Relaxed structures from a DFT study of bis(1-dimethylamino-2-methyl-2-propoxo)tin adsorbed on bare Cu(111)

They can include metastable forms and reference structures, such as a clean host or a free molecule. Learned potentials proposed many of the starting structures, and made any amorphous part.

A slab (C12Cu108H28N2O2Sn), relaxed in r2SCAN+rVV10 with the first 54 atoms held:
153
Lattice="13.0813 0 0 -6.5407 11.3288 0 0 0 30" pbc="T T F"
Cu 2.907 0 5
Cu 7.267 0 5
Cu 11.628 0 5
Cu 0.727 1.259 5
Cu 5.087 1.259 5
Cu 9.448 1.259 5
Cu -1.454 2.518 5
Cu 2.907 2.518 5
Cu 7.267 2.518 5
Cu 0.727 3.776 5
Cu 5.087 3.776 5
Cu 9.448 3.776 5
Cu -1.454 5.035 5
Cu 2.907 5.035 5
Cu 7.267 5.035 5
Cu -3.634 6.294 5
Cu 0.727 6.294 5
Cu 5.087 6.294 5
Cu -1.454 7.553 5
Cu 2.907 7.553 5
Cu 7.267 7.553 5
Cu -3.634 8.811 5
Cu 0.727 8.811 5
Cu 5.087 8.811 5
Cu -5.814 10.07 5
Cu -1.454 10.07 5
Cu 2.907 10.07 5
Cu 1.454 0 7.056
Cu 5.814 0 7.056
Cu 10.174 0 7.056
Cu -0.727 1.259 7.056
Cu 3.634 1.259 7.056
Cu 7.994 1.259 7.056
Cu 1.454 2.518 7.056
Cu 5.814 2.518 7.056
Cu 10.174 2.518 7.056
Cu -0.727 3.776 7.056
Cu 3.634 3.776 7.056
Cu 7.994 3.776 7.056
Cu -2.907 5.035 7.056
Cu 1.454 5.035 7.056
Cu 5.814 5.035 7.056
Cu -0.727 6.294 7.056
Cu 3.634 6.294 7.056
Cu 7.994 6.294 7.056
Cu -2.907 7.553 7.056
Cu 1.454 7.553 7.056
Cu 5.814 7.553 7.056
Cu -5.087 8.811 7.056
Cu -0.727 8.811 7.056
Cu 3.634 8.811 7.056
Cu -2.907 10.07 7.056
Cu 1.454 10.07 7.056
Cu 5.814 10.07 7.056
Cu 6.53 1.25 9.089
Cu 10.889 1.241 9.09
Cu 2.172 1.253 9.09
Cu -0.009 2.503 9.091
Cu 4.35 2.509 9.093
Cu 8.712 2.497 9.091
Cu 2.17 3.775 9.099
Cu 6.532 3.763 9.099
Cu 10.898 3.774 9.13
Cu -0.028 5.024 9.128
Cu 4.357 5.022 9.101
Cu 8.709 5.017 9.093
Cu -2.185 6.263 9.121
Cu 2.182 6.28 9.091
Cu 6.536 6.281 9.097
Cu -0.003 7.535 9.08
Cu 4.363 7.54 9.096
Cu 8.717 7.538 9.088
Cu -2.181 8.817 9.126
Cu 2.177 8.796 9.094
Cu 6.536 8.799 9.099
Cu -4.373 10.063 9.09
Cu -0.033 10.063 9.127
Cu 4.358 10.056 9.096
Cu -2.183 11.304 9.133
Cu 2.171 11.307 9.088
Cu 6.53 11.317 9.096
Cu 7.269 0.008 11.111
Cu 0.71 1.238 11.139
Cu 9.436 1.235 11.129
Cu 5.079 1.265 11.121
Cu 2.9 2.497 11.134
Cu 7.25 2.5 11.142
Cu 11.619 2.471 11.114
Cu 0.726 3.74 11.119
Cu 9.403 3.745 11.117
Cu 5.078 3.76 11.148
Cu 2.914 5.007 11.149
Cu 7.248 5.015 11.143
Cu 0.76 6.287 11.099
Cu 5.083 6.274 11.14
Cu 9.405 6.277 11.12
Cu -1.454 7.528 11.093
Cu 2.934 7.548 11.135
Cu 7.245 7.535 11.14
Cu -3.673 8.791 11.102
Cu 0.736 8.795 11.09
Cu 5.084 8.8 11.144
Cu 2.905 10.06 11.133
Cu 7.249 10.056 11.141
Cu -3.674 11.324 11.12
Cu 5.076 11.305 11.143
Cu -1.504 4.992 11.296
Cu -1.487 10.079 11.32
H 0.348 9.112 13.115
O -1.381 5.21 13.467
H -2.154 7.957 13.547
H 9.877 3.215 13.568
Sn 0.41 6.232 13.552
H -3.424 9.191 13.589
N -1.485 9.963 13.636
H 3.611 0.138 13.829
H 0.366 3.105 13.756
H 5.282 0.708 13.909
H 11.479 2.547 13.863
C -2.445 8.911 13.989
C -0.078 9.669 13.969
H 0.451 10.627 13.976
C -1.933 11.236 14.216
C 10.693 3.168 14.297
H 2.005 3.378 14.336
H 9.207 5.426 14.33
H 2.295 8.558 14.26
C 0.961 3.317 14.645
C -1.92 4.58 14.629
C -3.115 5.396 15.116
O -0.1 7.486 15.075
H -2.533 8.774 15.073
H 10.31 2.669 15.191
N 0.554 4.601 15.238
C 0.344 8.834 15.197
C 1.877 8.88 15.22
H -2.802 6.416 15.344
H -1.979 11.194 15.312
H 0.836 2.504 15.369
H 2.249 9.888 15.418
C -0.836 4.592 15.746
H 2.496 5.042 15.894
H 9.523 4.952 16.011
H 2.247 8.213 16.002
C 1.487 4.986 16.306
H -0.943 5.51 16.324
H -0.971 3.733 16.416
C -0.19 9.37 16.525
H -1.273 9.282 16.587
H 1.198 5.963 16.691
H 0.086 10.418 16.659
H 1.474 4.247 17.114
H 0.242 8.793 17.346

A slab (C12Cu108H28N2O2Sn), relaxed in r2SCAN+rVV10 with the first 54 atoms held:
153
Lattice="13.0813 0 0 -6.5407 11.3288 0 0 0 30" pbc="T T F"
Cu 2.907 0 5
Cu 7.267 0 5
Cu 11.628 0 5
Cu 0.727 1.259 5
Cu 5.087 1.259 5
Cu 9.448 1.259 5
Cu -1.454 2.518 5
Cu 2.907 2.518 5
Cu 7.267 2.518 5
Cu 0.727 3.776 5
Cu 5.087 3.776 5
Cu 9.448 3.776 5
Cu -1.454 5.035 5
Cu 2.907 5.035 5
Cu 7.267 5.035 5
Cu -3.634 6.294 5
Cu 0.727 6.294 5
Cu 5.087 6.294 5
Cu -1.454 7.553 5
Cu 2.907 7.553 5
Cu 7.267 7.553 5
Cu -3.634 8.811 5
Cu 0.727 8.811 5
Cu 5.087 8.811 5
Cu -5.814 10.07 5
Cu -1.454 10.07 5
Cu 2.907 10.07 5
Cu 1.454 0 7.056
Cu 5.814 0 7.056
Cu 10.174 0 7.056
Cu -0.727 1.259 7.056
Cu 3.634 1.259 7.056
Cu 7.994 1.259 7.056
Cu 1.454 2.518 7.056
Cu 5.814 2.518 7.056
Cu 10.174 2.518 7.056
Cu -0.727 3.776 7.056
Cu 3.634 3.776 7.056
Cu 7.994 3.776 7.056
Cu -2.907 5.035 7.056
Cu 1.454 5.035 7.056
Cu 5.814 5.035 7.056
Cu -0.727 6.294 7.056
Cu 3.634 6.294 7.056
Cu 7.994 6.294 7.056
Cu -2.907 7.553 7.056
Cu 1.454 7.553 7.056
Cu 5.814 7.553 7.056
Cu -5.087 8.811 7.056
Cu -0.727 8.811 7.056
Cu 3.634 8.811 7.056
Cu -2.907 10.07 7.056
Cu 1.454 10.07 7.056
Cu 5.814 10.07 7.056
Cu 2.176 1.249 9.091
Cu 6.536 1.242 9.094
Cu 10.913 1.254 9.142
Cu -0.023 2.503 9.136
Cu 4.357 2.502 9.101
Cu 8.713 2.503 9.092
Cu 10.903 3.748 9.133
Cu 2.172 3.761 9.1
Cu 6.53 3.763 9.098
Cu -0.004 5.02 9.098
Cu 4.351 5.019 9.099
Cu 8.71 5.023 9.089
Cu -2.19 6.282 9.088
Cu 2.174 6.276 9.099
Cu 6.528 6.281 9.093
Cu -0.006 7.536 9.097
Cu 4.35 7.535 9.101
Cu 8.708 7.543 9.088
Cu -2.189 8.799 9.096
Cu 2.171 8.79 9.096
Cu 6.527 8.812 9.12
Cu -4.381 10.063 9.114
Cu -0.003 10.052 9.095
Cu 4.354 10.055 9.099
Cu -2.183 11.316 9.096
Cu 2.175 11.309 9.09
Cu 6.533 11.314 9.083
Cu 0.756 1.231 11.116
Cu 5.085 1.24 11.139
Cu 9.413 1.229 11.105
Cu 2.906 2.505 11.139
Cu 7.248 2.498 11.135
Cu 0.736 3.775 11.139
Cu 5.077 3.756 11.143
Cu 9.408 3.768 11.114
Cu 2.902 5.017 11.146
Cu 7.245 5.02 11.136
Cu -1.458 5.051 11.117
Cu 0.721 6.281 11.145
Cu 5.072 6.266 11.143
Cu 9.432 6.278 11.11
Cu -1.46 7.541 11.133
Cu 2.891 7.526 11.145
Cu 7.249 7.527 11.127
Cu -3.642 8.791 11.12
Cu 0.716 8.789 11.143
Cu 2.885 10.036 11.13
Cu -1.456 10.05 11.133
Cu -3.624 11.311 11.13
Cu 0.709 11.303 11.136
Cu 5.072 11.256 11.131
Cu 5.064 8.763 11.156
Cu 7.26 10.049 11.195
Cu 11.606 2.531 11.291
O -1.276 2.246 13.331
H 10.287 4.475 13.423
H -4.1 8.085 13.366
Sn 12.696 0.341 13.477
H 2.811 0.099 13.628
H 9.532 1.008 13.56
H 9.265 3.082 13.816
H -3.092 9.386 14.016
H 6.772 7.783 14.058
H 2.916 10.658 14.091
C 10.075 3.716 14.185
H -0.482 4.651 14.184
C -3.87 8.666 14.266
C 9.577 0.358 14.434
H 3.079 1.671 14.376
C 11.344 2.931 14.496
C 3.02 0.599 14.579
N -5.076 9.328 14.74
H 3.993 0.255 14.939
C -0.651 3.899 14.959
H -3.47 7.964 15.02
C 6.984 8.318 14.987
N 10.874 0.506 15.105
H 8.755 0.615 15.114
O 0.677 0.846 15.101
H 0.278 3.355 15.132
H 9.722 4.238 15.079
H 6.061 8.79 15.323
C 1.907 0.328 15.583
C 11.086 1.877 15.614
H 7.298 7.582 15.747
H 4.24 9.876 15.845
H -0.948 4.41 15.879
C -4.798 10.162 15.907
H 10.214 2.173 16.213
C 4.421 10.884 16.217
H 11.96 1.828 16.262
H -3.903 9.801 16.438
H -5.635 10.083 16.606
H 2.255 2.139 16.697
H 5.414 10.944 16.66
C 2.188 1.067 16.89
H 3.669 11.111 16.982
H 3.128 0.734 17.336
H 1.381 0.896 17.606

A slab (C12Cu108H28N2O2Sn), relaxed in r2SCAN+rVV10 with the first 54 atoms held:
153
Lattice="13.0813 0 0 -6.5407 11.3288 0 0 0 30" pbc="T T F"
Cu 2.907 0 5
Cu 7.267 0 5
Cu 11.628 0 5
Cu 0.727 1.259 5
Cu 5.087 1.259 5
Cu 9.448 1.259 5
Cu -1.454 2.518 5
Cu 2.907 2.518 5
Cu 7.267 2.518 5
Cu 0.727 3.776 5
Cu 5.087 3.776 5
Cu 9.448 3.776 5
Cu -1.454 5.035 5
Cu 2.907 5.035 5
Cu 7.267 5.035 5
Cu -3.634 6.294 5
Cu 0.727 6.294 5
Cu 5.087 6.294 5
Cu -1.454 7.553 5
Cu 2.907 7.553 5
Cu 7.267 7.553 5
Cu -3.634 8.811 5
Cu 0.727 8.811 5
Cu 5.087 8.811 5
Cu -5.814 10.07 5
Cu -1.454 10.07 5
Cu 2.907 10.07 5
Cu 1.454 0 7.056
Cu 5.814 0 7.056
Cu 10.174 0 7.056
Cu -0.727 1.259 7.056
Cu 3.634 1.259 7.056
Cu 7.994 1.259 7.056
Cu 1.454 2.518 7.056
Cu 5.814 2.518 7.056
Cu 10.174 2.518 7.056
Cu -0.727 3.776 7.056
Cu 3.634 3.776 7.056
Cu 7.994 3.776 7.056
Cu -2.907 5.035 7.056
Cu 1.454 5.035 7.056
Cu 5.814 5.035 7.056
Cu -0.727 6.294 7.056
Cu 3.634 6.294 7.056
Cu 7.994 6.294 7.056
Cu -2.907 7.553 7.056
Cu 1.454 7.553 7.056
Cu 5.814 7.553 7.056
Cu -5.087 8.811 7.056
Cu -0.727 8.811 7.056
Cu 3.634 8.811 7.056
Cu -2.907 10.07 7.056
Cu 1.454 10.07 7.056
Cu 5.814 10.07 7.056
Cu 2.181 1.245 9.096
Cu 6.537 1.253 9.113
Cu 10.89 1.258 9.084
Cu 0.005 2.509 9.089
Cu 4.355 2.502 9.103
Cu 8.701 2.501 9.068
Cu 2.179 3.763 9.101
Cu 6.536 3.761 9.092
Cu 10.904 3.767 9.074
Cu -0.005 5.026 9.095
Cu 4.358 5.019 9.098
Cu 8.715 5.035 9.113
Cu -2.218 6.281 9.144
Cu 2.174 6.279 9.099
Cu 6.541 6.303 9.142
Cu -0.01 7.535 9.098
Cu 4.348 7.535 9.087
Cu -2.186 8.795 9.094
Cu 2.166 8.794 9.094
Cu 6.546 8.78 9.128
Cu -4.358 10.055 9.085
Cu -0.01 10.054 9.096
Cu 4.35 10.06 9.081
Cu -2.18 11.315 9.097
Cu 2.167 11.31 9.09
Cu 6.536 11.323 9.079
Cu 8.696 7.519 9.199
Cu 9.501 3.707 11.045
Cu 9.444 1.213 11.107
Cu 0.727 1.252 11.134
Cu -1.432 2.49 11.122
Cu 2.9 2.501 11.144
Cu 0.73 3.759 11.141
Cu 5.065 3.757 11.15
Cu -1.436 5.003 11.132
Cu 2.892 5.017 11.142
Cu 7.216 5.009 11.114
Cu 0.718 6.279 11.139
Cu 5.049 6.279 11.131
Cu -1.451 7.548 11.131
Cu 2.885 7.533 11.14
Cu -3.618 8.827 11.122
Cu 0.718 8.797 11.143
Cu 5.036 8.803 11.088
Cu 2.886 10.045 11.129
Cu -5.804 10.093 11.078
Cu -1.451 10.062 11.143
Cu -3.628 11.326 11.138
Cu 0.716 11.31 11.14
Cu 5.082 11.313 11.092
Cu 5.082 1.244 11.151
Cu 7.26 2.498 11.178
Cu 9.444 6.267 11.323
Cu 7.226 7.573 11.382
Sn 8.403 3.861 13.284
H 10.433 1.088 13.394
H 5.498 9.272 13.439
H 7.094 10.058 13.428
O 9.146 5.828 13.458
H -2.002 7.62 13.511
H -4.031 8.705 13.507
N 7.132 7.951 13.654
H 5.291 6.994 13.874
C 6.498 9.259 13.882
H -1.521 3.027 14.019
H 8.931 0.582 14.181
H 7.03 1.281 14.171
H 6.676 5.95 14.189
C -4.583 8.068 14.213
C 9.886 1.074 14.342
C 6.287 6.952 14.322
C -3.752 6.798 14.493
C -2.285 7.229 14.495
H -1.639 6.377 14.715
N 9.706 2.453 14.819
O 7.242 3.819 14.927
C 11.039 3.056 14.979
H 6.413 9.459 14.962
H 10.472 0.502 15.073
H 5.627 1.679 15.132
C 6.699 1.483 15.193
H -2.103 8.012 15.236
H -4.633 8.624 15.162
H -2.135 4.094 15.292
H 6.2 7.163 15.398
H 11.627 2.502 15.721
H 6.859 0.585 15.796
C 7.394 2.708 15.79
H 7.997 5.818 15.935
C 9.001 6.228 15.876
C 8.902 2.503 16.056
H 9.705 5.432 16.121
H 9.244 3.362 16.635
H -3.961 7.008 16.63
H 9.079 1.599 16.651
H 5.679 3.274 16.954
C 6.737 3.07 17.12
H 7.2 3.963 17.543
H 6.825 2.252 17.839

A slab (C12Cu108H28N2O2Sn), relaxed in r2SCAN+rVV10 with the first 54 atoms held:
153
Lattice="13.0813 0 0 -6.5407 11.3288 0 0 0 30" pbc="T T F"
Cu 2.907 0 5
Cu 7.267 0 5
Cu 11.628 0 5
Cu 0.727 1.259 5
Cu 5.087 1.259 5
Cu 9.448 1.259 5
Cu -1.454 2.518 5
Cu 2.907 2.518 5
Cu 7.267 2.518 5
Cu 0.727 3.776 5
Cu 5.087 3.776 5
Cu 9.448 3.776 5
Cu -1.454 5.035 5
Cu 2.907 5.035 5
Cu 7.267 5.035 5
Cu -3.634 6.294 5
Cu 0.727 6.294 5
Cu 5.087 6.294 5
Cu -1.454 7.553 5
Cu 2.907 7.553 5
Cu 7.267 7.553 5
Cu -3.634 8.811 5
Cu 0.727 8.811 5
Cu 5.087 8.811 5
Cu -5.814 10.07 5
Cu -1.454 10.07 5
Cu 2.907 10.07 5
Cu 1.454 0 7.056
Cu 5.814 0 7.056
Cu 10.174 0 7.056
Cu -0.727 1.259 7.056
Cu 3.634 1.259 7.056
Cu 7.994 1.259 7.056
Cu 1.454 2.518 7.056
Cu 5.814 2.518 7.056
Cu 10.174 2.518 7.056
Cu -0.727 3.776 7.056
Cu 3.634 3.776 7.056
Cu 7.994 3.776 7.056
Cu -2.907 5.035 7.056
Cu 1.454 5.035 7.056
Cu 5.814 5.035 7.056
Cu -0.727 6.294 7.056
Cu 3.634 6.294 7.056
Cu 7.994 6.294 7.056
Cu -2.907 7.553 7.056
Cu 1.454 7.553 7.056
Cu 5.814 7.553 7.056
Cu -5.087 8.811 7.056
Cu -0.727 8.811 7.056
Cu 3.634 8.811 7.056
Cu -2.907 10.07 7.056
Cu 1.454 10.07 7.056
Cu 5.814 10.07 7.056
Cu 2.169 1.243 9.1
Cu 6.53 1.245 9.099
Cu 10.889 1.243 9.094
Cu -0.01 2.499 9.095
Cu 4.351 2.506 9.098
Cu 8.712 2.503 9.097
Cu 2.175 3.759 9.088
Cu 6.53 3.761 9.1
Cu 10.896 3.762 9.094
Cu 0.005 5.027 9.111
Cu 4.36 5.037 9.135
Cu 8.716 5.022 9.088
Cu -2.182 6.282 9.088
Cu 2.173 6.282 9.082
Cu 6.516 6.28 9.132
Cu 0.008 7.537 9.119
Cu 4.351 7.518 9.142
Cu 8.716 7.541 9.089
Cu -2.184 8.802 9.094
Cu 2.171 8.796 9.101
Cu 6.533 8.799 9.092
Cu -4.369 10.059 9.097
Cu -0.009 10.061 9.1
Cu 4.347 10.059 9.091
Cu -2.19 11.317 9.1
Cu 2.167 11.32 9.097
Cu 6.529 11.315 9.093
Cu 0.712 1.232 11.139
Cu 5.075 1.234 11.144
Cu 9.437 1.24 11.143
Cu 2.897 2.487 11.137
Cu 7.262 2.492 11.142
Cu 11.614 2.49 11.131
Cu 0.709 3.738 11.127
Cu 5.082 3.732 11.139
Cu 9.443 3.749 11.131
Cu -1.465 5.014 11.119
Cu 2.869 4.987 11.113
Cu 7.286 4.993 11.116
Cu 9.444 6.276 11.111
Cu -1.466 7.542 11.128
Cu 2.854 7.563 11.137
Cu 7.282 7.554 11.114
Cu -3.635 8.8 11.135
Cu 5.079 8.82 11.106
Cu -1.47 10.059 11.143
Cu 2.89 10.066 11.133
Cu 7.259 10.061 11.135
Cu -3.648 11.31 11.143
Cu 0.713 11.318 11.144
Cu 5.075 11.319 11.137
Cu 0.712 6.273 11.188
Cu 0.697 8.817 11.153
Cu 5.115 6.27 11.287
O 4.797 6.218 13.329
H -1.796 5.63 13.353
H 7.484 6.468 13.411
Sn 2.702 6.384 13.479
H 0.962 3.693 13.622
H 4.827 8.819 13.553
H 6.763 8.038 13.797
H -1.133 4.119 13.996
H -0.996 7.711 14.046
H 3.398 9.701 14.087
H 6.523 4.365 14.183
C 6.925 7.025 14.172
C -1.395 5.145 14.252
H 2.205 2.702 14.379
C 4.239 9.096 14.429
C 5.625 6.297 14.49
C 1.293 3.271 14.576
N -0.237 5.887 14.731
H 0.521 2.584 14.932
C 5.947 4.879 14.958
H -2.203 5.125 15.004
C -0.635 7.267 14.978
H 5.022 4.331 15.135
O 2.633 5.206 15.101
H 7.556 7.086 15.063
N 3.738 7.891 15.101
H 4.864 9.689 15.108
H 0.22 7.85 15.321
C 1.587 4.378 15.58
C 4.832 7.037 15.608
H -1.437 7.344 15.731
H 2.07 8.922 15.838
H 6.54 4.895 15.877
C 0.355 5.242 15.9
H 5.517 7.654 16.206
C 2.864 8.277 16.212
H 4.363 6.299 16.257
H -0.394 4.633 16.43
H 0.688 6.014 16.599
H 3.003 3.201 16.698
H 2.435 7.379 16.656
C 2.095 3.774 16.889
H 3.427 8.826 16.976
H 1.35 3.109 17.331
H 2.33 4.563 17.607

The free adsorbate (C12H28N2O2Sn), relaxed in r2SCAN+rVV10:
45
C12H28N2O2Sn
Sn 1.043 -0.73 -1.466
O 0.506 0.557 0.023
C 0.983 1.885 0.158
C 2.515 1.905 0.183
C 0.443 2.411 1.484
C 0.536 2.767 -1.042
N -0.845 3.152 -1.216
C -1.819 2.089 -1.285
C -1.313 4.301 -0.478
H 2.925 1.607 -0.786
H 2.901 2.9 0.419
H 2.88 1.208 0.939
H 0.866 1.831 2.307
H -0.641 2.304 1.518
H 0.698 3.463 1.635
H 1.123 3.691 -1.023
H 0.846 2.217 -1.944
H -2.744 2.48 -1.719
H -2.064 1.646 -0.307
H -1.453 1.279 -1.92
H -0.548 5.08 -0.482
H -1.582 4.095 0.571
H -2.205 4.702 -0.968
O -0.707 -1.743 -1.48
C -1.232 -2.3 -0.299
C -1.752 -3.705 -0.616
C -2.397 -1.445 0.204
C -0.151 -2.313 0.824
N 1.233 -2.301 0.307
C 1.633 -3.589 -0.272
C 2.165 -1.899 1.365
H -2.491 -3.633 -1.414
H -0.959 -4.371 -0.956
H -2.23 -4.156 0.258
H -2.046 -0.43 0.388
H -2.82 -1.85 1.129
H -3.181 -1.417 -0.553
H -0.251 -1.399 1.41
H -0.286 -3.176 1.489
H 2.677 -3.533 -0.583
H 1.521 -4.398 0.459
H 1.019 -3.801 -1.144
H 3.176 -1.847 0.958
H 2.154 -2.617 2.194
H 1.874 -0.914 1.728

A slab (C12Cu108H28N2O2Sn), relaxed in rev-vdW-DF2 with the first 54 atoms held:
153
Lattice="13.2553 0 0 -6.6277 11.4794 0 0 0 30.399" pbc="T T F"
Cu 2.946 0 5.066
Cu 7.364 0 5.066
Cu 11.783 0 5.066
Cu 0.737 1.276 5.066
Cu 5.155 1.276 5.066
Cu 9.574 1.276 5.066
Cu -1.473 2.551 5.066
Cu 2.946 2.551 5.066
Cu 7.364 2.551 5.066
Cu 0.737 3.826 5.066
Cu 5.155 3.826 5.066
Cu 9.574 3.826 5.066
Cu -1.473 5.102 5.066
Cu 2.946 5.102 5.066
Cu 7.364 5.102 5.066
Cu -3.682 6.378 5.066
Cu 0.737 6.378 5.066
Cu 5.155 6.378 5.066
Cu -1.473 7.654 5.066
Cu 2.946 7.654 5.066
Cu 7.364 7.654 5.066
Cu -3.682 8.928 5.066
Cu 0.737 8.928 5.066
Cu 5.155 8.928 5.066
Cu -5.891 10.204 5.066
Cu -1.473 10.204 5.066
Cu 2.946 10.204 5.066
Cu 1.473 0 7.15
Cu 5.891 0 7.15
Cu 10.309 0 7.15
Cu -0.737 1.276 7.15
Cu 3.682 1.276 7.15
Cu 8.1 1.276 7.15
Cu 1.473 2.551 7.15
Cu 5.891 2.551 7.15
Cu 10.309 2.551 7.15
Cu -0.737 3.826 7.15
Cu 3.682 3.826 7.15
Cu 8.1 3.826 7.15
Cu -2.946 5.102 7.15
Cu 1.473 5.102 7.15
Cu 5.891 5.102 7.15
Cu -0.737 6.378 7.15
Cu 3.682 6.378 7.15
Cu 8.1 6.378 7.15
Cu -2.946 7.654 7.15
Cu 1.473 7.654 7.15
Cu 5.891 7.654 7.15
Cu -5.155 8.928 7.15
Cu -0.737 8.928 7.15
Cu 3.682 8.928 7.15
Cu -2.946 10.204 7.15
Cu 1.473 10.204 7.15
Cu 5.891 10.204 7.15
Cu 2.2 1.264 9.211
Cu 6.615 1.262 9.208
Cu 11.032 1.253 9.209
Cu -0.01 2.53 9.208
Cu 4.406 2.536 9.213
Cu 8.826 2.526 9.21
Cu 2.198 3.818 9.218
Cu 6.616 3.808 9.219
Cu -0.031 5.084 9.247
Cu 4.413 5.084 9.22
Cu 8.823 5.08 9.212
Cu -2.216 6.34 9.242
Cu 2.208 6.358 9.21
Cu 6.621 6.36 9.217
Cu -0.007 7.63 9.199
Cu 4.42 7.636 9.214
Cu 8.832 7.633 9.207
Cu -2.211 8.929 9.245
Cu 2.206 8.909 9.209
Cu 6.621 8.911 9.219
Cu -4.432 10.192 9.21
Cu -0.034 10.192 9.243
Cu 4.414 10.185 9.216
Cu 2.198 11.454 9.207
Cu 6.616 11.462 9.216
Cu 11.042 3.821 9.251
Cu -2.213 11.448 9.252
Cu 0.757 6.362 11.243
Cu -1.478 7.617 11.242
Cu -3.721 8.9 11.25
Cu 0.743 8.901 11.229
Cu 0.718 1.246 11.29
Cu 9.558 1.243 11.279
Cu 5.142 1.269 11.273
Cu 2.935 2.521 11.288
Cu 7.343 2.524 11.292
Cu 11.771 2.497 11.259
Cu 0.731 3.781 11.266
Cu 5.141 3.801 11.298
Cu 9.527 3.788 11.265
Cu 2.947 5.066 11.297
Cu 7.341 5.074 11.294
Cu 5.146 6.349 11.29
Cu 9.531 6.353 11.27
Cu 2.966 7.639 11.28
Cu 7.34 7.627 11.29
Cu 5.148 8.907 11.294
Cu 2.939 10.184 11.281
Cu 7.345 10.181 11.291
Cu 5.14 11.447 11.293
Cu -3.72 11.463 11.274
Cu 0.733 11.477 11.259
Cu -1.525 5.05 11.462
Cu -1.503 10.199 11.479
H 0.352 9.144 13.298
O -1.342 5.237 13.664
H 10.039 3.269 13.754
Sn 0.489 6.245 13.771
H -2.121 8.035 13.755
H -3.402 9.278 13.818
N -1.448 10.043 13.874
H 0.367 3.085 14.003
H 3.753 0.095 14.073
H 11.638 2.571 14.075
H 0.516 10.678 14.147
H 5.445 0.64 14.164
C -2.414 8.989 14.214
C -0.035 9.723 14.167
H 2.357 8.604 14.421
C 10.851 3.212 14.498
H 9.395 5.507 14.501
C -1.877 11.321 14.464
H 2.01 3.316 14.633
C -1.912 4.623 14.829
C 0.948 3.284 14.913
C -3.104 5.465 15.3
O -0.044 7.538 15.297
H -2.502 8.834 15.305
H 10.448 2.721 15.399
C 0.412 8.891 15.398
C 1.951 8.935 15.393
N 0.559 4.58 15.498
H -2.776 6.486 15.535
H 0.785 2.465 15.637
H 2.331 9.951 15.58
H -1.93 11.275 15.568
C -0.844 4.62 15.97
H 2.508 4.982 16.195
H 9.685 5.025 16.197
H 2.338 8.267 16.178
H -0.94 5.557 16.536
C 1.481 4.958 16.584
H -1.027 3.771 16.655
C -0.098 9.441 16.735
H -1.188 9.354 16.818
H 0.183 10.498 16.858
H 1.208 5.955 16.951
H 1.431 4.228 17.411
H 0.351 8.865 17.559
